Relaxed surfaces of Ta7WSi16 (F222)

Miller indices refer to the conventional cell with roughly a = 8.3 Å, b = 4.8 Å, c = 34.8 Å. A slab's termination, or an adsorbate's site, needn't be the most stable one. Unless it was free, the lattice is the bulk crystal's, which may come from another functional.

A (103) slab (48 Si, 21 Ta and 3 W atoms), relaxed in RPBE:
72
Lattice="4.7988 0 0 0 21.6215 0 0 0 25.7304" pbc="T T F"
Si 0.073 17.974 7.516
Si 1.173 20.275 7.892
Si 2.51 10.21 8.02
Si 0.009 1.629 8.391
Si 3.612 12.588 8.464
Ta 2.478 17.957 8.617
Si 2.329 15.37 8.783
Si 1.215 4.747 8.903
Ta 3.59 20.961 9
Ta 0.099 10.276 9.125
Si 4.689 7.678 9.252
Ta 2.378 2.404 9.463
W 1.209 13.244 9.626
Si 0.094 18.862 9.782
Ta 4.793 16.237 9.87
Si 1.208 0.149 9.963
Ta 3.583 5.469 9.968
Si 4.787 3.181 10.339
Si 2.482 11.137 10.296
Ta 2.358 8.494 10.383
Si 3.606 14.042 10.545
Si 2.334 19.6 10.788
Si 1.169 6.247 10.913
Si 2.358 17.033 11.037
Si 3.592 1.053 11.28
Si 4.732 11.837 11.312
Si 4.726 9.272 11.524
Si 2.359 4.087 11.766
Si 1.185 14.889 11.765
Ta 4.794 20.446 11.955
Si 0.054 17.796 12.102
Si 3.593 7.124 12.266
Ta 1.187 1.85 12.362
Ta 2.418 12.7 12.491
Si 2.443 10.051 12.627
Ta 4.776 4.863 12.865
W 3.594 15.674 12.865
Si 2.443 21.298 13.103
Ta 2.418 18.649 13.24
Ta 1.187 7.877 13.368
Si 3.593 2.603 13.464
Si 0.054 13.553 13.628
Ta 4.794 10.902 13.775
Si 2.359 5.64 13.965
Si 1.185 16.459 13.965
Si 4.726 0.455 14.206
Si 4.732 19.511 14.418
Si 3.592 8.674 14.451
Si 2.358 14.315 14.694
Si 1.169 3.48 14.817
Si 2.334 11.748 14.943
Si 3.606 17.306 15.185
Ta 2.358 1.233 15.347
Si 4.787 6.546 15.392
Si 2.482 20.211 15.434
Ta 3.583 4.258 15.763
Si 1.208 9.578 15.767
Si 0.094 12.486 15.948
Ta 4.793 15.111 15.86
W 1.209 18.104 16.104
Ta 2.378 7.323 16.267
Si 4.689 2.049 16.479
Ta 0.099 21.072 16.605
Ta 3.59 10.388 16.731
Si 1.215 4.98 16.827
Si 2.329 15.979 16.948
Ta 2.478 13.391 17.113
Si 0.009 8.098 17.339
Si 3.612 18.76 17.266
Si 2.51 21.138 17.71
Si 1.173 11.073 17.839
Si 0.073 13.374 18.215

A (103) slab with H added as an adsorbate (1 H, 96 Si, 42 Ta and 6 W atoms), relaxed in RPBE with the first 102 atoms held:
145
Lattice="9.5976 0 0 0 21.6215 0 0 0 25.7304" pbc="T T F"
Si 0.073 17.974 6.266
Si 4.872 17.974 6.266
Si 1.173 20.275 6.642
Si 5.972 20.275 6.642
Si 2.51 10.21 6.77
Si 7.309 10.21 6.77
Si 0.009 1.629 7.141
Si 4.808 1.629 7.141
Si 3.612 12.588 7.214
Si 8.411 12.588 7.214
Ta 2.478 17.957 7.367
Ta 7.277 17.957 7.367
Si 2.329 15.37 7.533
Si 7.127 15.37 7.533
Si 1.215 4.747 7.653
Si 6.014 4.747 7.653
Ta 3.59 20.961 7.75
Ta 8.389 20.961 7.75
Ta 0.099 10.276 7.875
Ta 4.898 10.276 7.875
Si 4.689 7.678 8.002
Si 9.487 7.678 8.002
Ta 2.378 2.404 8.213
Ta 7.177 2.404 8.213
W 1.209 13.244 8.376
W 6.008 13.244 8.376
Si 0.094 18.862 8.532
Si 4.892 18.862 8.532
Ta 4.793 16.237 8.62
Ta 9.592 16.237 8.62
Si 1.208 0.149 8.713
Si 6.007 0.149 8.713
Ta 3.583 5.469 8.718
Ta 8.382 5.469 8.718
Si 2.482 11.137 9.046
Si 7.281 11.137 9.046
Si 4.787 3.181 9.089
Si 9.586 3.181 9.089
Ta 2.358 8.494 9.133
Ta 7.157 8.494 9.133
Si 3.606 14.042 9.295
Si 8.405 14.042 9.295
Si 2.334 19.6 9.538
Si 7.133 19.6 9.538
Si 1.169 6.247 9.663
Si 5.967 6.247 9.663
Si 2.358 17.033 9.787
Si 7.156 17.033 9.787
Si 3.592 1.053 10.03
Si 8.391 1.053 10.03
Si 4.732 11.837 10.062
Si 9.531 11.837 10.062
Si 4.726 9.272 10.274
Si 9.525 9.272 10.274
Si 2.359 4.087 10.516
Si 7.157 4.087 10.516
Si 1.185 14.889 10.515
Si 5.984 14.889 10.515
Ta 4.794 20.446 10.705
Ta 9.593 20.446 10.705
Si 0.054 17.796 10.852
Si 4.853 17.796 10.852
Si 3.593 7.124 11.016
Si 8.392 7.124 11.016
Ta 1.187 1.85 11.112
Ta 5.986 1.85 11.112
Ta 2.418 12.7 11.241
Ta 7.217 12.7 11.241
Si 2.443 10.051 11.377
Si 7.242 10.051 11.377
Ta 4.776 4.863 11.615
Ta 9.575 4.863 11.615
W 3.594 15.674 11.615
W 8.392 15.674 11.615
Si 2.443 21.298 11.853
Si 7.242 21.298 11.853
Ta 2.418 18.649 11.99
Ta 7.217 18.649 11.99
Ta 1.187 7.877 12.118
Ta 5.986 7.877 12.118
Si 3.593 2.603 12.214
Si 8.392 2.603 12.214
Si 0.054 13.553 12.378
Si 4.853 13.553 12.378
Ta 4.794 10.902 12.525
Ta 9.593 10.902 12.525
Si 2.359 5.64 12.715
Si 7.157 5.64 12.715
Si 1.185 16.459 12.715
Si 5.984 16.459 12.715
Si 4.726 0.455 12.956
Si 9.525 0.455 12.956
Si 3.592 8.674 13.201
Si 8.391 8.674 13.201
Si 4.732 19.511 13.168
Si 9.531 19.511 13.168
Si 2.358 14.315 13.444
Si 7.156 14.315 13.444
Si 1.169 3.48 13.567
Si 5.967 3.48 13.567
Si 2.334 11.748 13.693
Si 7.133 11.748 13.693
Si 3.607 17.31 13.934
Si 8.404 17.311 13.936
Ta 2.359 1.235 14.096
Ta 7.158 1.235 14.1
Si 4.772 6.556 14.14
Si 9.593 6.54 14.159
Si 2.482 20.21 14.187
Si 7.281 20.21 14.187
Ta 3.584 4.258 14.513
Ta 8.383 4.264 14.519
Si 1.223 9.595 14.496
Si 6.004 9.584 14.531
Ta 4.795 15.116 14.612
Ta 9.593 15.116 14.614
Si 0.103 12.497 14.703
Si 4.893 12.494 14.701
W 1.206 18.103 14.85
W 6.005 18.103 14.85
Ta 2.367 7.335 15.04
Ta 7.16 7.315 15.022
Si 4.692 2.048 15.226
Si 9.496 2.043 15.219
Ta 0.102 21.069 15.354
Ta 4.899 21.071 15.354
Ta 3.594 10.395 15.479
Ta 8.391 10.415 15.491
Si 1.222 4.93 15.575
Si 6.002 4.973 15.572
Si 2.334 15.988 15.7
Si 7.132 15.987 15.699
Ta 2.479 13.401 15.861
Ta 7.278 13.397 15.861
Si 9.516 8.146 16.013
Si 3.617 18.758 16.022
Si 8.415 18.758 16.022
Si 4.803 8.1 16.104
Si 2.514 21.137 16.46
Si 7.313 21.137 16.458
Si 1.176 11.116 16.597
Si 5.972 11.091 16.596
H 1.291 7.693 16.776
Si 0.073 13.414 16.971
Si 4.872 13.389 16.965

A (103) slab with H added as an adsorbate (1 H, 96 Si, 42 Ta and 6 W atoms), relaxed in RPBE with the first 102 atoms held:
145
Lattice="9.5976 0 0 0 21.6215 0 0 0 25.7304" pbc="T T F"
Si 0.073 17.974 6.266
Si 4.872 17.974 6.266
Si 1.173 20.275 6.642
Si 5.972 20.275 6.642
Si 2.51 10.21 6.77
Si 7.309 10.21 6.77
Si 0.009 1.629 7.141
Si 4.808 1.629 7.141
Si 3.612 12.588 7.214
Si 8.411 12.588 7.214
Ta 2.478 17.957 7.367
Ta 7.277 17.957 7.367
Si 2.329 15.37 7.533
Si 7.127 15.37 7.533
Si 1.215 4.747 7.653
Si 6.014 4.747 7.653
Ta 3.59 20.961 7.75
Ta 8.389 20.961 7.75
Ta 0.099 10.276 7.875
Ta 4.898 10.276 7.875
Si 4.689 7.678 8.002
Si 9.487 7.678 8.002
Ta 2.378 2.404 8.213
Ta 7.177 2.404 8.213
W 1.209 13.244 8.376
W 6.008 13.244 8.376
Si 0.094 18.862 8.532
Si 4.892 18.862 8.532
Ta 4.793 16.237 8.62
Ta 9.592 16.237 8.62
Si 1.208 0.149 8.713
Si 6.007 0.149 8.713
Ta 3.583 5.469 8.718
Ta 8.382 5.469 8.718
Si 2.482 11.137 9.046
Si 7.281 11.137 9.046
Si 4.787 3.181 9.089
Si 9.586 3.181 9.089
Ta 2.358 8.494 9.133
Ta 7.157 8.494 9.133
Si 3.606 14.042 9.295
Si 8.405 14.042 9.295
Si 2.334 19.6 9.538
Si 7.133 19.6 9.538
Si 1.169 6.247 9.663
Si 5.967 6.247 9.663
Si 2.358 17.033 9.787
Si 7.156 17.033 9.787
Si 3.592 1.053 10.03
Si 8.391 1.053 10.03
Si 4.732 11.837 10.062
Si 9.531 11.837 10.062
Si 4.726 9.272 10.274
Si 9.525 9.272 10.274
Si 2.359 4.087 10.516
Si 7.157 4.087 10.516
Si 1.185 14.889 10.515
Si 5.984 14.889 10.515
Ta 4.794 20.446 10.705
Ta 9.593 20.446 10.705
Si 0.054 17.796 10.852
Si 4.853 17.796 10.852
Si 3.593 7.124 11.016
Si 8.392 7.124 11.016
Ta 1.187 1.85 11.112
Ta 5.986 1.85 11.112
Ta 2.418 12.7 11.241
Ta 7.217 12.7 11.241
Si 2.443 10.051 11.377
Si 7.242 10.051 11.377
Ta 4.776 4.863 11.615
Ta 9.575 4.863 11.615
W 3.594 15.674 11.615
W 8.392 15.674 11.615
Si 2.443 21.298 11.853
Si 7.242 21.298 11.853
Ta 2.418 18.649 11.99
Ta 7.217 18.649 11.99
Ta 1.187 7.877 12.118
Ta 5.986 7.877 12.118
Si 3.593 2.603 12.214
Si 8.392 2.603 12.214
Si 0.054 13.553 12.378
Si 4.853 13.553 12.378
Ta 4.794 10.902 12.525
Ta 9.593 10.902 12.525
Si 2.359 5.64 12.715
Si 7.157 5.64 12.715
Si 1.185 16.459 12.715
Si 5.984 16.459 12.715
Si 4.726 0.455 12.956
Si 9.525 0.455 12.956
Si 3.592 8.674 13.201
Si 8.391 8.674 13.201
Si 4.732 19.511 13.168
Si 9.531 19.511 13.168
Si 2.358 14.315 13.444
Si 7.156 14.315 13.444
Si 1.169 3.48 13.567
Si 5.967 3.48 13.567
Si 2.334 11.748 13.693
Si 7.133 11.748 13.693
Si 3.607 17.295 13.926
Si 8.392 17.319 13.98
Ta 2.362 1.237 14.094
Ta 7.157 1.238 14.094
Si 4.787 6.545 14.145
Si 9.585 6.546 14.145
Si 2.489 20.22 14.183
Si 7.265 20.209 14.202
Ta 3.584 4.256 14.512
Ta 8.382 4.259 14.508
Si 1.208 9.578 14.517
Si 6.009 9.578 14.517
Ta 4.791 15.106 14.609
Ta 9.584 15.121 14.611
Si 0.092 12.492 14.702
Si 4.895 12.484 14.701
W 1.226 18.11 14.835
W 5.974 18.091 14.838
Ta 2.377 7.323 15.018
Ta 7.175 7.322 15.017
Si 4.695 2.045 15.226
Si 9.487 2.063 15.231
Ta 0.117 21.098 15.347
Ta 4.911 21.055 15.364
Ta 3.591 10.387 15.479
Ta 8.391 10.387 15.478
Si 1.218 4.977 15.578
Si 6.015 4.976 15.578
Si 2.326 15.988 15.698
Si 7.096 15.981 15.696
Ta 2.478 13.397 15.861
Ta 7.274 13.389 15.861
Si 3.616 18.735 15.997
Si 0.008 8.099 16.088
Si 4.808 8.1 16.088
Si 8.502 18.786 16.106
Si 2.518 21.13 16.462
Si 7.354 21.233 16.451
Si 1.172 11.086 16.587
Si 5.971 11.079 16.587
Si 0.074 13.398 16.965
Si 4.872 13.389 16.964
H 8.275 18.423 17.549

A (103) slab with N added as an adsorbate (1 N, 96 Si, 42 Ta and 6 W atoms), relaxed in RPBE with the first 102 atoms held:
145
Lattice="9.5976 0 0 0 21.6215 0 0 0 25.7304" pbc="T T F"
Si 0.073 17.974 6.266
Si 4.872 17.974 6.266
Si 1.173 20.275 6.642
Si 5.972 20.275 6.642
Si 2.51 10.21 6.77
Si 7.309 10.21 6.77
Si 0.009 1.629 7.141
Si 4.808 1.629 7.141
Si 3.612 12.588 7.214
Si 8.411 12.588 7.214
Ta 2.478 17.957 7.367
Ta 7.277 17.957 7.367
Si 2.329 15.37 7.533
Si 7.127 15.37 7.533
Si 1.215 4.747 7.653
Si 6.014 4.747 7.653
Ta 3.59 20.961 7.75
Ta 8.389 20.961 7.75
Ta 0.099 10.276 7.875
Ta 4.898 10.276 7.875
Si 4.689 7.678 8.002
Si 9.487 7.678 8.002
Ta 2.378 2.404 8.213
Ta 7.177 2.404 8.213
W 1.209 13.244 8.376
W 6.008 13.244 8.376
Si 0.094 18.862 8.532
Si 4.892 18.862 8.532
Ta 4.793 16.237 8.62
Ta 9.592 16.237 8.62
Si 1.208 0.149 8.713
Si 6.007 0.149 8.713
Ta 3.583 5.469 8.718
Ta 8.382 5.469 8.718
Si 2.482 11.137 9.046
Si 7.281 11.137 9.046
Si 4.787 3.181 9.089
Si 9.586 3.181 9.089
Ta 2.358 8.494 9.133
Ta 7.157 8.494 9.133
Si 3.606 14.042 9.295
Si 8.405 14.042 9.295
Si 2.334 19.6 9.538
Si 7.133 19.6 9.538
Si 1.169 6.247 9.663
Si 5.967 6.247 9.663
Si 2.358 17.033 9.787
Si 7.156 17.033 9.787
Si 3.592 1.053 10.03
Si 8.391 1.053 10.03
Si 4.732 11.837 10.062
Si 9.531 11.837 10.062
Si 4.726 9.272 10.274
Si 9.525 9.272 10.274
Si 2.359 4.087 10.516
Si 7.157 4.087 10.516
Si 1.185 14.889 10.515
Si 5.984 14.889 10.515
Ta 4.794 20.446 10.705
Ta 9.593 20.446 10.705
Si 0.054 17.796 10.852
Si 4.853 17.796 10.852
Si 3.593 7.124 11.016
Si 8.392 7.124 11.016
Ta 1.187 1.85 11.112
Ta 5.986 1.85 11.112
Ta 2.418 12.7 11.241
Ta 7.217 12.7 11.241
Si 2.443 10.051 11.377
Si 7.242 10.051 11.377
Ta 4.776 4.863 11.615
Ta 9.575 4.863 11.615
W 3.594 15.674 11.615
W 8.392 15.674 11.615
Si 2.443 21.298 11.853
Si 7.242 21.298 11.853
Ta 2.418 18.649 11.99
Ta 7.217 18.649 11.99
Ta 1.187 7.877 12.118
Ta 5.986 7.877 12.118
Si 3.593 2.603 12.214
Si 8.392 2.603 12.214
Si 0.054 13.553 12.378
Si 4.853 13.553 12.378
Ta 4.794 10.902 12.525
Ta 9.593 10.902 12.525
Si 2.359 5.64 12.715
Si 7.157 5.64 12.715
Si 1.185 16.459 12.715
Si 5.984 16.459 12.715
Si 4.726 0.455 12.956
Si 9.525 0.455 12.956
Si 3.592 8.674 13.201
Si 8.391 8.674 13.201
Si 4.732 19.511 13.168
Si 9.531 19.511 13.168
Si 2.358 14.315 13.444
Si 7.156 14.315 13.444
Si 1.169 3.48 13.567
Si 5.967 3.48 13.567
Si 2.334 11.748 13.693
Si 7.133 11.748 13.693
Si 3.606 17.306 13.935
Si 8.407 17.301 13.923
Ta 2.349 1.241 14.073
Ta 7.16 1.227 14.119
Si 9.59 6.549 14.144
Si 4.79 6.551 14.146
Si 7.257 20.195 14.194
Si 2.471 20.208 14.312
Ta 3.587 4.275 14.509
Ta 8.392 4.274 14.522
Si 1.208 9.578 14.517
Si 6.009 9.577 14.516
Ta 4.792 15.108 14.611
Ta 9.59 15.108 14.617
Si 0.095 12.485 14.701
Si 4.894 12.486 14.7
W 1.19 18.075 14.834
W 5.995 18.074 14.834
Ta 2.382 7.329 15.018
Ta 7.181 7.322 15.019
Si 4.704 2.074 15.215
Si 9.507 2.095 15.301
Ta 0.048 21.012 15.332
Ta 4.84 21.097 15.374
Ta 3.592 10.385 15.478
Ta 8.391 10.384 15.478
Si 1.219 4.995 15.577
Si 6.01 4.976 15.579
Si 2.331 15.985 15.695
Si 7.128 15.977 15.689
Ta 2.48 13.391 15.861
Ta 7.278 13.388 15.86
N 1.265 1.268 16.039
Si 3.652 18.74 16
Si 8.376 18.737 16.011
Si 0.016 8.095 16.093
Si 4.813 8.1 16.093
Si 7.264 21.138 16.463
Si 2.347 21.526 16.53
Si 1.173 11.078 16.589
Si 5.972 11.076 16.587
Si 0.074 13.388 16.965
Si 4.874 13.388 16.962

A (103) slab with N added as an adsorbate (1 N, 96 Si, 42 Ta and 6 W atoms), relaxed in RPBE with the first 102 atoms held:
145
Lattice="9.5976 0 0 0 21.6215 0 0 0 25.7304" pbc="T T F"
Si 0.073 17.974 6.266
Si 4.872 17.974 6.266
Si 1.173 20.275 6.642
Si 5.972 20.275 6.642
Si 2.51 10.21 6.77
Si 7.309 10.21 6.77
Si 0.009 1.629 7.141
Si 4.808 1.629 7.141
Si 3.612 12.588 7.214
Si 8.411 12.588 7.214
Ta 2.478 17.957 7.367
Ta 7.277 17.957 7.367
Si 2.329 15.37 7.533
Si 7.127 15.37 7.533
Si 1.215 4.747 7.653
Si 6.014 4.747 7.653
Ta 3.59 20.961 7.75
Ta 8.389 20.961 7.75
Ta 0.099 10.276 7.875
Ta 4.898 10.276 7.875
Si 4.689 7.678 8.002
Si 9.487 7.678 8.002
Ta 2.378 2.404 8.213
Ta 7.177 2.404 8.213
W 1.209 13.244 8.376
W 6.008 13.244 8.376
Si 0.094 18.862 8.532
Si 4.892 18.862 8.532
Ta 4.793 16.237 8.62
Ta 9.592 16.237 8.62
Si 1.208 0.149 8.713
Si 6.007 0.149 8.713
Ta 3.583 5.469 8.718
Ta 8.382 5.469 8.718
Si 2.482 11.137 9.046
Si 7.281 11.137 9.046
Si 4.787 3.181 9.089
Si 9.586 3.181 9.089
Ta 2.358 8.494 9.133
Ta 7.157 8.494 9.133
Si 3.606 14.042 9.295
Si 8.405 14.042 9.295
Si 2.334 19.6 9.538
Si 7.133 19.6 9.538
Si 1.169 6.247 9.663
Si 5.967 6.247 9.663
Si 2.358 17.033 9.787
Si 7.156 17.033 9.787
Si 3.592 1.053 10.03
Si 8.391 1.053 10.03
Si 4.732 11.837 10.062
Si 9.531 11.837 10.062
Si 4.726 9.272 10.274
Si 9.525 9.272 10.274
Si 2.359 4.087 10.516
Si 7.157 4.087 10.516
Si 1.185 14.889 10.515
Si 5.984 14.889 10.515
Ta 4.794 20.446 10.705
Ta 9.593 20.446 10.705
Si 0.054 17.796 10.852
Si 4.853 17.796 10.852
Si 3.593 7.124 11.016
Si 8.392 7.124 11.016
Ta 1.187 1.85 11.112
Ta 5.986 1.85 11.112
Ta 2.418 12.7 11.241
Ta 7.217 12.7 11.241
Si 2.443 10.051 11.377
Si 7.242 10.051 11.377
Ta 4.776 4.863 11.615
Ta 9.575 4.863 11.615
W 3.594 15.674 11.615
W 8.392 15.674 11.615
Si 2.443 21.298 11.853
Si 7.242 21.298 11.853
Ta 2.418 18.649 11.99
Ta 7.217 18.649 11.99
Ta 1.187 7.877 12.118
Ta 5.986 7.877 12.118
Si 3.593 2.603 12.214
Si 8.392 2.603 12.214
Si 0.054 13.553 12.378
Si 4.853 13.553 12.378
Ta 4.794 10.902 12.525
Ta 9.593 10.902 12.525
Si 2.359 5.64 12.715
Si 7.157 5.64 12.715
Si 1.185 16.459 12.715
Si 5.984 16.459 12.715
Si 4.726 0.455 12.956
Si 9.525 0.455 12.956
Si 3.592 8.674 13.201
Si 8.391 8.674 13.201
Si 4.732 19.511 13.168
Si 9.531 19.511 13.168
Si 2.358 14.315 13.444
Si 7.156 14.315 13.444
Si 1.169 3.48 13.567
Si 5.967 3.48 13.567
Si 2.334 11.748 13.693
Si 7.133 11.748 13.693
Si 3.608 17.308 13.934
Si 8.408 17.3 13.937
Ta 2.357 1.238 14.098
Ta 7.158 1.234 14.097
Si 4.809 6.548 14.148
Si 0.012 6.553 14.114
Si 2.479 20.21 14.187
Si 7.279 20.207 14.188
Si 1.259 9.557 14.376
Ta 3.592 4.266 14.512
Ta 8.385 4.275 14.533
Si 5.979 9.573 14.478
Ta 4.792 15.11 14.618
Ta 9.588 15.097 14.619
Si 0.076 12.453 14.706
Si 4.892 12.487 14.7
W 1.208 18.1 14.849
W 6.005 18.097 14.849
Ta 2.405 7.323 15.032
Si 4.691 2.049 15.225
Si 9.492 2.046 15.219
Ta 7.24 7.413 15.152
Ta 0.095 21.068 15.357
Ta 4.895 21.072 15.354
Ta 8.358 10.311 15.512
Ta 3.596 10.374 15.456
Si 1.207 5 15.585
Si 6.03 4.975 15.592
Si 2.335 15.966 15.676
Si 7.13 15.976 15.698
Ta 2.458 13.363 15.864
Ta 7.269 13.38 15.856
Si 3.615 18.755 16.019
Si 8.414 18.755 16.02
Si 4.786 8.102 16.095
N 8.386 8.394 16.496
Si 0.54 8.494 16.506
Si 2.509 21.136 16.459
Si 7.307 21.133 16.46
Si 1.199 11.003 16.599
Si 5.951 11.101 16.581
Si 0.058 13.328 16.985
Si 4.849 13.405 16.963

A (103) slab (96 Si, 42 Ta and 6 W atoms), relaxed in RPBE with the first 102 atoms held:
144
Lattice="9.5976 0 0 0 21.6215 0 0 0 25.7304" pbc="T T F"
Si 0.073 17.974 6.266
Si 4.872 17.974 6.266
Si 1.173 20.275 6.642
Si 5.972 20.275 6.642
Si 2.51 10.21 6.77
Si 7.309 10.21 6.77
Si 0.009 1.629 7.141
Si 4.808 1.629 7.141
Si 3.612 12.588 7.214
Si 8.411 12.588 7.214
Ta 2.478 17.957 7.367
Ta 7.277 17.957 7.367
Si 2.329 15.37 7.533
Si 7.127 15.37 7.533
Si 1.215 4.747 7.653
Si 6.014 4.747 7.653
Ta 3.59 20.961 7.75
Ta 8.389 20.961 7.75
Ta 0.099 10.276 7.875
Ta 4.898 10.276 7.875
Si 4.689 7.678 8.002
Si 9.487 7.678 8.002
Ta 2.378 2.404 8.213
Ta 7.177 2.404 8.213
W 1.209 13.244 8.376
W 6.008 13.244 8.376
Si 0.094 18.862 8.532
Si 4.892 18.862 8.532
Ta 4.793 16.237 8.62
Ta 9.592 16.237 8.62
Si 1.208 0.149 8.713
Si 6.007 0.149 8.713
Ta 3.583 5.469 8.718
Ta 8.382 5.469 8.718
Si 2.482 11.137 9.046
Si 7.281 11.137 9.046
Si 4.787 3.181 9.089
Si 9.586 3.181 9.089
Ta 2.358 8.494 9.133
Ta 7.157 8.494 9.133
Si 3.606 14.042 9.295
Si 8.405 14.042 9.295
Si 2.334 19.6 9.538
Si 7.133 19.6 9.538
Si 1.169 6.247 9.663
Si 5.967 6.247 9.663
Si 2.358 17.033 9.787
Si 7.156 17.033 9.787
Si 3.592 1.053 10.03
Si 8.391 1.053 10.03
Si 4.732 11.837 10.062
Si 9.531 11.837 10.062
Si 4.726 9.272 10.274
Si 9.525 9.272 10.274
Si 2.359 4.087 10.516
Si 7.157 4.087 10.516
Si 1.185 14.889 10.515
Si 5.984 14.889 10.515
Ta 4.794 20.446 10.705
Ta 9.593 20.446 10.705
Si 0.054 17.796 10.852
Si 4.853 17.796 10.852
Si 3.593 7.124 11.016
Si 8.392 7.124 11.016
Ta 1.187 1.85 11.112
Ta 5.986 1.85 11.112
Ta 2.418 12.7 11.241
Ta 7.217 12.7 11.241
Si 2.443 10.051 11.377
Si 7.242 10.051 11.377
Ta 4.776 4.863 11.615
Ta 9.575 4.863 11.615
W 3.594 15.674 11.615
W 8.392 15.674 11.615
Si 2.443 21.298 11.853
Si 7.242 21.298 11.853
Ta 2.418 18.649 11.99
Ta 7.217 18.649 11.99
Ta 1.187 7.877 12.118
Ta 5.986 7.877 12.118
Si 3.593 2.603 12.214
Si 8.392 2.603 12.214
Si 0.054 13.553 12.378
Si 4.853 13.553 12.378
Ta 4.794 10.902 12.525
Ta 9.593 10.902 12.525
Si 2.359 5.64 12.715
Si 7.157 5.64 12.715
Si 1.185 16.459 12.715
Si 5.984 16.459 12.715
Si 4.726 0.455 12.956
Si 9.525 0.455 12.956
Si 3.592 8.674 13.201
Si 8.391 8.674 13.201
Si 4.732 19.511 13.168
Si 9.531 19.511 13.168
Si 2.358 14.315 13.444
Si 7.156 14.315 13.444
Si 1.169 3.48 13.567
Si 5.967 3.48 13.567
Si 2.334 11.748 13.693
Si 7.133 11.748 13.693
Si 3.606 17.308 13.935
Si 8.406 17.308 13.934
Ta 2.359 1.235 14.096
Ta 7.157 1.235 14.096
Si 4.786 6.546 14.143
Si 9.585 6.546 14.144
Si 2.479 20.211 14.187
Si 7.278 20.21 14.187
Ta 3.583 4.257 14.512
Ta 8.382 4.257 14.512
Si 1.208 9.578 14.517
Si 6.007 9.578 14.517
Ta 4.794 15.113 14.614
Ta 9.593 15.113 14.614
Si 0.093 12.488 14.699
Si 4.891 12.488 14.699
W 1.207 18.101 14.849
W 6.006 18.1 14.85
Ta 2.377 7.323 15.017
Ta 7.176 7.323 15.017
Si 4.692 2.048 15.226
Si 9.491 2.048 15.227
Ta 0.099 21.071 15.356
Ta 4.898 21.071 15.356
Ta 3.591 10.386 15.48
Ta 8.389 10.386 15.48
Si 1.216 4.978 15.578
Si 6.014 4.978 15.578
Si 2.331 15.982 15.697
Si 7.131 15.982 15.697
Ta 2.475 13.391 15.862
Ta 7.274 13.391 15.862
Si 3.614 18.759 16.02
Si 8.412 18.759 16.019
Si 0.01 8.099 16.089
Si 4.809 8.099 16.089
Si 2.511 21.136 16.46
Si 7.31 21.137 16.46
Si 1.173 11.076 16.588
Si 5.971 11.076 16.588
Si 0.069 13.375 16.965
Si 4.868 13.376 16.965
